Relaxed structures from a DFT study of P on Si's site at the triple Shockley stacking fault (5,3) on (0001) in SiC (P63mc); 4H polytype

They can include metastable forms, forms that only their symmetry keeps from distorting, and reference structures, such as a clean host or a free molecule. Many lattices were held, and may come from another functional. Learned potentials proposed many of the starting structures, and made any amorphous part.

A periodic cell with the fault and a point defect at one site (144 C, 1 P and 143 Si atoms, charge +1), relaxed in r2SCAN:
288
Lattice="9.2277 -5.3276 0 0 10.6552 0 -1.538 -0.8879 30.1988" pbc="T T T"
Si 4.615 -2.664 0.008
Si 7.691 -2.664 0.008
Si 0.001 0 0.008
Si 3.077 0 0.008
Si 6.153 0 0.008
Si 1.539 2.664 0.009
Si 4.615 2.664 0.009
Si 7.691 2.664 0.008
Si 0.001 5.328 0.008
Si 3.077 5.328 0.008
Si 6.153 5.328 0.008
Si 1.539 7.991 0.008
C 4.615 -2.663 1.902
C 7.691 -2.663 1.902
C 0.001 0 1.902
C 3.077 0 1.902
C 6.153 0 1.902
C 1.539 2.664 1.902
C 4.615 2.664 1.902
C 7.691 2.664 1.902
C 0.001 5.328 1.902
C 3.077 5.328 1.902
C 6.153 5.328 1.902
C 1.539 7.992 1.902
Si 6.153 -3.551 2.524
Si 1.539 -0.888 2.524
Si 4.615 -0.888 2.525
Si 7.691 -0.888 2.524
Si 0.001 1.776 2.524
Si 3.077 1.776 2.525
Si 6.153 1.776 2.525
Si 1.539 4.44 2.525
Si 4.615 4.44 2.525
Si 7.691 4.44 2.524
Si 0.001 7.104 2.524
Si 3.077 7.104 2.524
C 6.153 -3.551 4.414
C 1.539 -0.888 4.414
C 4.615 -0.888 4.414
C 7.691 -0.887 4.414
C 0.001 1.776 4.414
C 3.077 1.776 4.414
C 6.153 1.776 4.414
C 1.539 4.44 4.414
C 4.615 4.44 4.414
C 7.691 4.44 4.414
C 0.001 7.104 4.414
C 3.077 7.104 4.414
Si 7.691 -4.439 5.041
Si 3.077 -1.776 5.042
Si 6.153 -1.776 5.041
Si 1.539 0.888 5.041
Si 4.615 0.888 5.041
Si 7.691 0.888 5.041
Si 0 3.552 5.042
Si 3.077 3.552 5.041
Si 6.153 3.552 5.042
Si 1.539 6.216 5.041
Si 4.615 6.216 5.041
Si 0.001 8.88 5.041
C 7.69 -4.44 6.939
C 3.076 -1.777 6.94
C 6.152 -1.776 6.938
C 1.538 0.888 6.939
C 4.614 0.888 6.939
C 7.69 0.888 6.939
C -0.001 3.552 6.94
C 3.076 3.552 6.939
C 6.152 3.552 6.94
C 1.538 6.215 6.939
C 4.614 6.215 6.938
C 0 8.879 6.938
Si 6.152 -3.552 7.557
Si 1.537 -0.889 7.556
Si 4.614 -0.889 7.557
Si 7.688 -0.887 7.558
Si -0.001 1.776 7.557
Si 3.076 1.776 7.555
Si 6.152 1.776 7.557
Si 1.538 4.44 7.557
Si 4.614 4.44 7.557
Si 7.691 4.44 7.558
Si 0 7.103 7.557
Si 3.076 7.102 7.558
C 6.151 -3.552 9.45
C 1.537 -0.889 9.451
C 4.613 -0.889 9.451
C 7.687 -0.887 9.454
C -0.001 1.776 9.451
C 3.075 1.775 9.45
C 6.152 1.776 9.451
C 1.536 4.439 9.451
C 4.614 4.44 9.451
C 7.692 4.441 9.454
C -0.001 7.103 9.45
C 3.075 7.1 9.454
Si 4.613 -2.666 10.071
Si 7.687 -2.663 10.071
Si 0.003 0.001 10.073
Si 3.075 -0.002 10.065
Si 6.148 0.001 10.073
Si 1.536 2.664 10.065
Si 4.615 2.664 10.065
Si 7.691 2.664 10.071
Si -0.002 5.328 10.071
Si 3.075 5.323 10.073
Si 6.153 5.328 10.071
Si 1.537 7.989 10.071
C 4.613 -2.667 11.965
C 7.687 -2.662 11.965
C 0.007 0.004 11.976
C 3.075 -0.002 11.964
C 6.144 0.004 11.976
C 1.536 2.665 11.964
C 4.615 2.665 11.964
C 7.691 2.666 11.965
C -0.003 5.328 11.965
C 3.076 5.319 11.977
C 6.154 5.328 11.965
C 1.538 7.988 11.965
Si 7.691 -4.436 12.587
Si 3.076 -1.782 12.584
Si 6.147 -1.776 12.587
Si 1.548 0.894 12.573
Si 4.603 0.894 12.573
Si 7.688 0.891 12.587
Si 3.075 3.539 12.573
Si -0.006 3.554 12.584
Si 6.156 3.554 12.584
Si 1.535 6.212 12.587
Si 4.616 6.212 12.587
Si 0.003 8.879 12.586
C 7.702 -4.437 14.477
C 3.076 -1.781 14.477
C 6.143 -1.767 14.477
C 1.591 0.919 14.499
C 4.56 0.919 14.5
C 7.678 0.891 14.478
C 3.076 3.49 14.5
C -0.004 3.554 14.477
C 6.156 3.554 14.477
C 1.541 6.203 14.477
C 4.61 6.203 14.477
C 0.009 8.888 14.477
Si 6.152 -3.552 15.108
Si 1.549 -0.9 15.115
Si 4.602 -0.9 15.116
Si 7.683 -0.884 15.108
Si -0.005 1.792 15.116
P 3.076 1.776 15.106
Si 6.156 1.792 15.116
Si 1.522 4.436 15.116
Si 4.63 4.436 15.116
Si 7.696 4.443 15.108
Si 0 7.103 15.108
Si 3.076 7.096 15.108
C 3.076 1.776 16.924
C 6.152 -3.552 16.99
C 1.537 -0.889 16.99
C 4.615 -0.889 16.991
C 7.689 -0.887 16.99
C -0.001 1.776 16.991
C 6.153 1.776 16.991
C 1.538 4.441 16.991
C 4.615 4.441 16.991
C 7.691 4.44 16.99
C 0 7.103 16.99
C 3.076 7.103 16.99
Si 4.614 -2.668 17.629
Si 7.686 -2.662 17.629
Si -0.002 -0.001 17.629
Si 3.076 -0.017 17.619
Si 6.155 -0.001 17.629
Si 1.524 2.672 17.619
Si 4.628 2.672 17.619
Si 7.694 2.666 17.629
Si -0.003 5.33 17.629
Si 3.076 5.33 17.629
Si 6.156 5.33 17.629
Si 1.538 7.987 17.629
C 4.614 -2.663 19.513
C 7.691 -2.664 19.514
C 0 -0.001 19.512
C 3.076 0.007 19.501
C 6.153 -0.001 19.512
C 1.545 2.66 19.501
C 4.608 2.66 19.501
C 7.69 2.663 19.514
C 0.001 5.327 19.514
C 3.076 5.328 19.512
C 6.152 5.327 19.514
C 1.539 7.992 19.514
Si 6.152 -3.552 20.146
Si 1.537 -0.887 20.142
Si 4.615 -0.887 20.142
Si 7.691 -0.889 20.146
Si 0 1.774 20.142
Si 3.076 1.776 20.144
Si 6.152 1.774 20.142
Si 1.54 4.44 20.142
Si 4.613 4.44 20.142
Si 7.689 4.439 20.146
Si 0 7.103 20.146
Si 3.076 7.104 20.146
C 6.152 -3.552 22.025
C 1.539 -0.888 22.022
C 4.612 -0.888 22.022
C 7.689 -0.888 22.025
C 0.002 1.776 22.022
C 3.076 1.775 22.022
C 6.15 1.776 22.022
C 1.538 4.437 22.022
C 4.614 4.437 22.022
C 7.69 4.439 22.025
C 0 7.103 22.025
C 3.076 7.102 22.025
Si 7.69 -4.44 22.656
Si 3.076 -1.777 22.656
Si 6.151 -1.776 22.656
Si 1.538 0.887 22.656
Si 4.614 0.887 22.656
Si 7.689 0.888 22.656
Si 0 3.551 22.656
Si 3.076 3.551 22.656
Si 6.152 3.551 22.656
Si 1.538 6.214 22.656
Si 4.614 6.214 22.656
Si 0.001 8.879 22.656
C 7.691 -4.44 24.538
C 3.076 -1.776 24.538
C 6.151 -1.776 24.538
C 1.539 0.888 24.537
C 4.614 0.888 24.537
C 7.689 0.888 24.538
C 0 3.551 24.537
C 3.076 3.551 24.537
C 6.152 3.551 24.537
C 1.538 6.214 24.537
C 4.614 6.214 24.537
C 0.001 8.879 24.538
Si 4.614 -2.664 25.173
Si 7.69 -2.664 25.173
Si 0.001 0 25.173
Si 3.076 0 25.173
Si 6.152 0 25.173
Si 1.538 2.663 25.173
Si 4.614 2.663 25.173
Si 7.69 2.664 25.173
Si 0 5.327 25.173
Si 3.076 5.327 25.173
Si 6.153 5.327 25.173
Si 1.538 7.991 25.173
C 4.614 -2.664 27.063
C 7.69 -2.664 27.063
C 0.001 0 27.063
C 3.077 0 27.063
C 6.152 0 27.063
C 1.539 2.664 27.063
C 4.614 2.664 27.063
C 7.691 2.664 27.063
C 0 5.327 27.063
C 3.077 5.327 27.063
C 6.153 5.327 27.063
C 1.539 7.991 27.063
Si 7.691 -4.44 27.69
Si 3.077 -1.776 27.69
Si 6.152 -1.776 27.69
Si 1.539 0.888 27.69
Si 4.614 0.888 27.69
Si 7.69 0.888 27.69
Si 0.001 3.552 27.69
Si 3.077 3.551 27.69
Si 6.153 3.552 27.69
Si 1.539 6.215 27.69
Si 4.615 6.215 27.69
Si 0.001 8.879 27.69
C 7.691 -4.44 29.575
C 3.077 -1.776 29.576
C 6.153 -1.776 29.576
C 1.539 0.888 29.576
C 4.615 0.888 29.576
C 7.691 0.888 29.575
C 0.001 3.552 29.575
C 3.077 3.552 29.576
C 6.153 3.552 29.576
C 1.539 6.215 29.575
C 4.615 6.215 29.575
C 0.001 8.879 29.575

A periodic cell with the fault and a point defect at one site (144 C, 1 P and 143 Si atoms, charge +1), relaxed in r2SCAN:
288
Lattice="9.2277 -5.3276 0 0 10.6552 0 -1.538 -0.8879 30.1988" pbc="T T T"
Si 4.615 -2.664 0.009
Si 7.691 -2.664 0.009
Si 0.001 0 0.009
Si 3.077 0 0.009
Si 6.153 0 0.009
Si 1.539 2.663 0.009
Si 4.615 2.663 0.009
Si 7.691 2.663 0.009
Si 0.001 5.327 0.009
Si 3.077 5.327 0.009
Si 6.153 5.327 0.009
Si 1.539 7.991 0.009
C 4.615 -2.664 1.901
C 7.691 -2.664 1.901
C 0.002 0 1.901
C 3.077 0 1.901
C 6.153 0 1.901
C 1.539 2.664 1.901
C 4.615 2.664 1.901
C 7.691 2.664 1.901
C 0.001 5.327 1.901
C 3.077 5.327 1.901
C 6.153 5.327 1.901
C 1.54 7.991 1.901
Si 6.153 -3.552 2.526
Si 1.539 -0.888 2.526
Si 4.615 -0.888 2.525
Si 7.691 -0.888 2.525
Si 0.001 1.776 2.526
Si 3.077 1.776 2.526
Si 6.153 1.776 2.526
Si 1.539 4.439 2.525
Si 4.615 4.439 2.525
Si 7.691 4.439 2.525
Si 0.002 7.103 2.526
Si 3.077 7.103 2.526
C 6.153 -3.552 4.413
C 1.539 -0.888 4.413
C 4.615 -0.889 4.413
C 7.691 -0.888 4.413
C 0.001 1.775 4.413
C 3.077 1.775 4.413
C 6.153 1.775 4.413
C 1.539 4.439 4.413
C 4.615 4.439 4.413
C 7.691 4.439 4.413
C 0.001 7.103 4.413
C 3.077 7.103 4.413
Si 7.691 -4.44 5.042
Si 3.077 -1.776 5.042
Si 6.153 -1.777 5.042
Si 1.539 0.887 5.042
Si 4.615 0.887 5.042
Si 7.691 0.887 5.042
Si 0.001 3.551 5.042
Si 3.077 3.551 5.042
Si 6.153 3.551 5.042
Si 1.539 6.215 5.042
Si 4.615 6.215 5.042
Si 0.001 8.879 5.042
C 7.69 -4.441 6.938
C 3.076 -1.777 6.937
C 6.152 -1.777 6.938
C 1.538 0.887 6.938
C 4.614 0.887 6.937
C 7.69 0.887 6.938
C 0 3.551 6.937
C 3.076 3.551 6.937
C 6.152 3.551 6.937
C 1.538 6.214 6.938
C 4.614 6.214 6.937
C 0 8.878 6.938
Si 6.152 -3.553 7.558
Si 1.538 -0.889 7.558
Si 4.614 -0.889 7.558
Si 7.69 -0.889 7.558
Si 0 1.775 7.558
Si 3.077 1.775 7.558
Si 6.152 1.775 7.558
Si 1.538 4.439 7.558
Si 4.614 4.439 7.558
Si 7.69 4.439 7.558
Si 0 7.102 7.558
Si 3.076 7.103 7.558
C 1.538 -0.889 9.45
C 4.614 -0.889 9.45
C 7.69 -0.889 9.45
C 0 1.775 9.45
C 6.152 1.775 9.45
C 1.538 4.438 9.45
C 4.614 4.439 9.45
C 7.689 4.438 9.45
C 3.076 7.102 9.45
C 6.151 -3.553 9.451
C 3.077 1.775 9.451
C 0 7.101 9.451
Si 4.612 -2.664 10.072
Si 7.689 -2.665 10.07
Si 0 -0.001 10.069
Si 3.076 -0.001 10.07
Si 6.152 -0.001 10.07
Si 1.538 2.663 10.07
Si 4.615 2.663 10.071
Si 7.689 2.662 10.07
Si 0 5.325 10.072
Si 3.076 5.326 10.07
Si 6.151 5.326 10.07
Si 1.538 7.99 10.07
C 4.611 -2.664 11.968
C 7.689 -2.664 11.965
C 0 -0.001 11.964
C 3.077 -0.001 11.965
C 6.152 -0.001 11.964
C 1.539 2.663 11.965
C 4.616 2.664 11.968
C 7.69 2.662 11.965
C 0 5.323 11.968
C 3.076 5.326 11.964
C 6.151 5.327 11.965
C 1.538 7.989 11.965
Si 7.688 -4.44 12.579
Si 3.073 -1.775 12.586
Si 6.15 -1.776 12.585
Si 1.539 0.887 12.579
Si 4.615 0.888 12.584
Si 7.689 0.885 12.585
Si 0 3.547 12.586
Si 3.077 3.552 12.585
Si 6.155 3.552 12.586
Si 1.538 6.212 12.584
Si 4.612 6.215 12.585
Si 0 8.877 12.579
C 7.688 -4.439 14.477
C 3.069 -1.773 14.49
C 6.149 -1.776 14.479
C 1.54 0.888 14.477
C 4.616 0.889 14.479
C 7.691 0.884 14.479
C 0 3.543 14.49
C 3.079 3.552 14.479
C 6.159 3.555 14.49
C 1.537 6.211 14.479
C 4.611 6.217 14.479
C 0 8.876 14.477
Si 6.147 -3.55 15.097
Si 1.528 -0.883 15.085
Si 4.612 -0.885 15.1
Si 7.688 -0.892 15.1
Si 0 1.763 15.085
Si 3.081 1.778 15.097
Si 6.156 1.775 15.1
Si 1.54 4.435 15.101
Si 4.616 4.442 15.1
Si 7.7 4.445 15.085
Si 0 7.096 15.097
Si 3.072 7.102 15.1
C 6.147 -3.55 16.989
C 1.485 -0.858 17.01
C 4.601 -0.885 16.991
C 7.693 -0.901 16.99
C 0 1.713 17.01
C 3.081 1.778 16.989
C 6.161 1.784 16.99
C 1.535 4.426 16.991
C 4.627 4.443 16.991
C 7.743 4.47 17.01
C 0 7.097 16.989
C 3.067 7.112 16.991
Si 4.607 -2.661 17.627
Si 7.673 -2.669 17.633
P 0 -0.001 17.62
Si 3.081 0.016 17.633
Si 6.152 -0.001 17.626
Si 1.555 2.658 17.634
Si 4.621 2.667 17.627
Si 7.702 2.651 17.633
Si 0 5.319 17.627
Si 3.076 5.327 17.626
Si 6.148 5.344 17.634
Si 1.526 7.978 17.634
C 0 -0.001 19.448
C 4.614 -2.664 19.515
C 7.687 -2.665 19.515
C 3.078 0.002 19.515
C 6.152 -0.001 19.513
C 1.541 2.663 19.515
C 4.615 2.664 19.514
C 7.692 2.661 19.515
C 0 5.326 19.514
C 3.076 5.327 19.513
C 6.151 5.329 19.515
C 1.537 7.989 19.515
Si 1.552 -0.897 20.136
Si 4.617 -0.889 20.146
Si 7.689 -0.885 20.146
Si 0 1.792 20.136
Si 6.15 1.773 20.146
Si 1.539 4.442 20.146
Si 4.611 4.438 20.146
Si 7.676 4.43 20.136
Si 3.079 7.1 20.146
Si 6.149 -3.55 20.15
Si 3.08 1.777 20.15
Si 0 7.098 20.15
C 6.151 -3.552 22.027
C 1.531 -0.885 22.012
C 4.613 -0.888 22.025
C 7.689 -0.89 22.025
C 0 1.767 22.012
C 3.077 1.776 22.027
C 6.153 1.775 22.024
C 1.538 4.438 22.025
C 4.614 4.44 22.025
C 7.696 4.443 22.012
C 0 7.101 22.027
C 3.075 7.103 22.025
Si 7.688 -4.44 22.655
Si 3.075 -1.776 22.654
Si 6.151 -1.776 22.66
Si 1.539 0.888 22.655
Si 4.615 0.888 22.659
Si 7.689 0.886 22.659
Si 0 3.55 22.654
Si 3.077 3.552 22.659
Si 6.152 3.551 22.653
Si 1.538 6.214 22.659
Si 4.613 6.215 22.659
Si 0 8.877 22.655
C 7.691 -4.441 24.534
C 3.074 -1.775 24.534
C 6.152 -1.776 24.538
C 1.538 0.887 24.534
C 4.615 0.888 24.538
C 7.69 0.887 24.538
C 0 3.548 24.534
C 3.077 3.552 24.538
C 6.155 3.553 24.534
C 1.538 6.214 24.538
C 4.614 6.215 24.538
C 0 8.88 24.534
Si 4.613 -2.664 25.174
Si 7.69 -2.665 25.174
Si 0 0 25.173
Si 3.076 0 25.174
Si 6.152 -0.001 25.176
Si 1.539 2.663 25.174
Si 4.616 2.664 25.174
Si 7.691 2.663 25.174
Si 0 5.326 25.174
Si 3.076 5.327 25.176
Si 6.153 5.328 25.174
Si 1.538 7.991 25.174
C 4.614 -2.664 27.062
C 7.69 -2.665 27.061
C 0.001 0 27.061
C 3.076 0 27.062
C 6.153 0 27.063
C 1.539 2.663 27.061
C 4.615 2.664 27.062
C 7.691 2.664 27.061
C 0.001 5.326 27.062
C 3.077 5.327 27.063
C 6.153 5.328 27.061
C 1.538 7.991 27.061
Si 7.691 -4.44 27.691
Si 3.076 -1.776 27.691
Si 6.152 -1.776 27.691
Si 1.539 0.887 27.691
Si 4.615 0.888 27.691
Si 7.691 0.887 27.691
Si 0.001 3.551 27.691
Si 3.077 3.551 27.691
Si 6.153 3.552 27.691
Si 1.539 6.215 27.691
Si 4.615 6.215 27.691
Si 0.001 8.879 27.691
C 7.691 -4.44 29.574
C 3.077 -1.776 29.574
C 6.153 -1.776 29.574
C 1.539 0.887 29.575
C 4.615 0.888 29.574
C 7.691 0.888 29.575
C 0.001 3.551 29.574
C 3.077 3.551 29.574
C 6.153 3.551 29.574
C 1.539 6.215 29.574
C 4.615 6.215 29.574
C 0.001 8.879 29.574

A periodic cell with the fault and a point defect at one site (144 C, 1 P and 143 Si atoms, charge +1), relaxed in r2SCAN:
288
Lattice="9.2277 -5.3276 0 0 10.6552 0 -1.538 -0.8879 30.1988" pbc="T T T"
Si 4.614 -2.664 0.007
Si 7.69 -2.664 0.007
Si 0 0 0.007
Si 3.076 0 0.007
Si 6.152 0 0.007
Si 1.538 2.664 0.007
Si 4.614 2.664 0.007
Si 7.69 2.664 0.007
Si 0 5.327 0.007
Si 3.076 5.327 0.007
Si 6.152 5.327 0.007
Si 1.538 7.991 0.007
C 4.615 -2.664 1.903
C 7.691 -2.664 1.903
C 0.001 0 1.903
C 3.077 0 1.902
C 6.153 0 1.903
C 1.539 2.664 1.902
C 4.615 2.664 1.903
C 7.691 2.664 1.903
C 0.001 5.328 1.903
C 3.077 5.328 1.903
C 6.153 5.328 1.903
C 1.539 7.991 1.902
Si 6.153 -3.551 2.523
Si 1.539 -0.888 2.522
Si 4.615 -0.888 2.523
Si 7.69 -0.888 2.523
Si 0.001 1.776 2.523
Si 3.077 1.776 2.523
Si 6.153 1.776 2.523
Si 1.539 4.44 2.523
Si 4.615 4.44 2.523
Si 7.691 4.44 2.523
Si 0.001 7.103 2.523
Si 3.077 7.103 2.523
C 6.152 -3.551 4.415
C 1.539 -0.888 4.414
C 4.614 -0.888 4.414
C 7.69 -0.888 4.415
C 0 1.776 4.414
C 3.077 1.776 4.414
C 6.153 1.777 4.415
C 1.539 4.439 4.414
C 4.615 4.44 4.415
C 7.691 4.44 4.414
C 0.001 7.103 4.415
C 3.076 7.103 4.415
Si 7.69 -4.44 5.04
Si 3.076 -1.776 5.04
Si 6.151 -1.775 5.041
Si 1.538 0.888 5.038
Si 4.615 0.888 5.039
Si 7.69 0.888 5.04
Si 0 3.552 5.04
Si 3.077 3.552 5.04
Si 6.153 3.552 5.041
Si 1.538 6.214 5.041
Si 4.614 6.216 5.04
Si 0 8.879 5.04
C 7.689 -4.439 6.939
C 3.075 -1.777 6.939
C 6.149 -1.775 6.942
C 1.538 0.887 6.938
C 4.614 0.888 6.939
C 7.689 0.887 6.938
C -0.001 3.552 6.939
C 3.076 3.552 6.939
C 6.154 3.553 6.942
C 1.538 6.212 6.942
C 4.613 6.215 6.938
C 0 8.878 6.939
Si 6.15 -3.551 7.557
Si 1.538 -0.89 7.551
Si 4.61 -0.886 7.558
Si 7.688 -0.887 7.557
Si -0.002 1.776 7.551
Si 3.077 1.776 7.551
Si 6.153 1.776 7.557
Si 1.537 4.435 7.558
Si 4.615 4.44 7.557
Si 7.693 4.441 7.559
Si -0.001 7.101 7.557
Si 3.075 7.101 7.557
C 1.537 -0.891 9.449
C -0.003 1.776 9.449
C 3.077 1.776 9.449
C 6.149 -3.55 9.451
C 4.606 -0.884 9.461
C 7.686 -0.888 9.451
C 6.153 1.778 9.451
C 1.537 4.431 9.461
C 4.616 4.44 9.451
C 7.696 4.443 9.462
C 0 7.1 9.451
C 3.074 7.1 9.451
Si 4.609 -2.665 10.072
Si 7.684 -2.661 10.07
Si 0.01 0.005 10.059
Si 3.065 0.005 10.058
Si 6.149 0.003 10.072
Si 1.537 2.651 10.058
Si 4.618 2.666 10.07
Si 7.693 2.663 10.072
Si -0.003 5.324 10.072
Si 3.077 5.324 10.072
Si 6.153 5.331 10.072
Si 1.537 7.985 10.07
C 4.604 -2.655 11.963
C 7.685 -2.662 11.962
C 0.053 0.031 11.985
C 3.022 0.03 11.985
C 6.139 0.003 11.963
C 1.537 2.602 11.985
C 4.618 2.666 11.963
C 7.698 2.673 11.963
C 0.003 5.315 11.963
C 3.072 5.315 11.963
C 6.164 5.33 11.963
C 1.537 7.986 11.963
Si 7.685 -4.424 12.602
Si 3.064 -1.789 12.602
Si 6.145 -1.772 12.594
P 1.538 0.887 12.591
Si 4.618 0.903 12.602
Si 7.689 0.888 12.594
Si -0.017 3.547 12.602
Si 3.092 3.547 12.602
Si 6.158 3.555 12.594
Si 1.537 6.207 12.594
Si 4.613 6.215 12.594
Si 0.011 8.867 12.602
C 1.538 0.888 14.411
C 7.688 -4.44 14.478
C 3.077 -1.777 14.478
C 6.151 -1.776 14.477
C 4.615 0.887 14.478
C 7.689 0.887 14.476
C -0.001 3.553 14.478
C 3.076 3.553 14.478
C 6.152 3.552 14.477
C 1.538 6.214 14.477
C 4.613 6.215 14.476
C -0.001 8.878 14.478
Si 6.147 -3.55 15.111
Si 1.538 -0.905 15.101
Si 4.616 -0.89 15.112
Si 7.686 -0.886 15.111
Si -0.015 1.784 15.101
Si 3.09 1.784 15.101
Si 6.156 1.777 15.111
Si 1.538 4.442 15.112
Si 4.617 4.442 15.111
Si 7.687 4.438 15.112
Si -0.001 7.099 15.111
Si 3.076 7.099 15.111
C 6.152 -3.553 16.989
C 1.538 -0.88 16.977
C 4.614 -0.888 16.989
C 7.691 -0.888 16.989
C 0.007 1.772 16.977
C 3.069 1.772 16.977
C 6.152 1.775 16.989
C 1.538 4.44 16.989
C 4.613 4.44 16.989
C 7.689 4.439 16.989
C 0 7.104 16.989
C 3.076 7.104 16.989
Si 4.614 -2.664 17.628
Si 7.691 -2.664 17.622
Si -0.001 -0.001 17.624
Si 3.077 -0.001 17.624
Si 6.152 -0.001 17.628
Si 1.538 2.665 17.624
Si 4.613 2.663 17.622
Si 7.689 2.664 17.628
Si 0 5.328 17.628
Si 3.076 5.328 17.628
Si 6.151 5.327 17.628
Si 1.538 7.992 17.622
C 4.614 -2.664 19.513
C 7.692 -2.665 19.509
C 0 0 19.51
C 3.075 0 19.509
C 6.152 -0.001 19.513
C 1.538 2.663 19.509
C 4.611 2.662 19.509
C 7.689 2.664 19.513
C 0 5.328 19.513
C 3.075 5.328 19.513
C 6.151 5.327 19.513
C 1.538 7.994 19.509
Si 6.152 -3.552 20.142
Si 1.538 -0.887 20.142
Si 4.614 -0.888 20.143
Si 7.691 -0.889 20.142
Si 0.001 1.775 20.142
Si 3.075 1.775 20.142
Si 6.151 1.775 20.142
Si 1.538 4.439 20.143
Si 4.613 4.439 20.142
Si 7.689 4.439 20.143
Si 0 7.104 20.142
Si 3.076 7.104 20.142
C 6.152 -3.552 22.024
C 1.537 -0.888 22.024
C 4.613 -0.888 22.024
C 7.689 -0.889 22.024
C 0 1.775 22.023
C 3.075 1.775 22.024
C 6.151 1.775 22.024
C 1.537 4.439 22.024
C 4.613 4.438 22.024
C 7.69 4.439 22.024
C 0 7.103 22.024
C 3.075 7.103 22.024
Si 7.69 -4.44 22.655
Si 3.075 -1.776 22.655
Si 6.151 -1.776 22.655
Si 1.537 0.887 22.655
Si 4.613 0.887 22.655
Si 7.689 0.887 22.654
Si 0 3.551 22.655
Si 3.075 3.551 22.655
Si 6.151 3.551 22.655
Si 1.537 6.215 22.655
Si 4.613 6.215 22.654
Si 0 8.879 22.655
C 7.69 -4.44 24.538
C 3.076 -1.776 24.538
C 6.152 -1.776 24.538
C 1.538 0.887 24.538
C 4.614 0.888 24.538
C 7.69 0.887 24.538
C 0 3.551 24.538
C 3.076 3.551 24.538
C 6.152 3.551 24.538
C 1.538 6.215 24.538
C 4.614 6.215 24.538
C 0 8.879 24.538
Si 4.614 -2.664 25.172
Si 7.69 -2.664 25.172
Si 0 0 25.172
Si 3.076 0 25.172
Si 6.152 0 25.171
Si 1.538 2.663 25.172
Si 4.614 2.663 25.172
Si 7.69 2.663 25.172
Si 0 5.327 25.171
Si 3.076 5.327 25.172
Si 6.152 5.327 25.171
Si 1.538 7.991 25.172
C 4.614 -2.664 27.064
C 7.69 -2.664 27.064
C 0 0 27.064
C 3.076 0 27.064
C 6.152 0 27.064
C 1.538 2.664 27.064
C 4.614 2.664 27.064
C 7.69 2.663 27.064
C 0 5.327 27.064
C 3.076 5.327 27.064
C 6.152 5.327 27.064
C 1.538 7.991 27.064
Si 7.69 -4.44 27.688
Si 3.076 -1.776 27.688
Si 6.152 -1.776 27.688
Si 1.538 0.888 27.688
Si 4.614 0.888 27.688
Si 7.69 0.888 27.688
Si 0 3.552 27.688
Si 3.076 3.551 27.688
Si 6.152 3.551 27.688
Si 1.538 6.215 27.688
Si 4.614 6.215 27.688
Si 0 8.879 27.688
C 7.69 -4.44 29.576
C 3.076 -1.776 29.576
C 6.152 -1.776 29.576
C 1.538 0.888 29.576
C 4.614 0.888 29.576
C 7.69 0.888 29.576
C 0 3.552 29.576
C 3.076 3.552 29.576
C 6.152 3.552 29.576
C 1.538 6.215 29.576
C 4.614 6.215 29.576
C 0 8.879 29.576
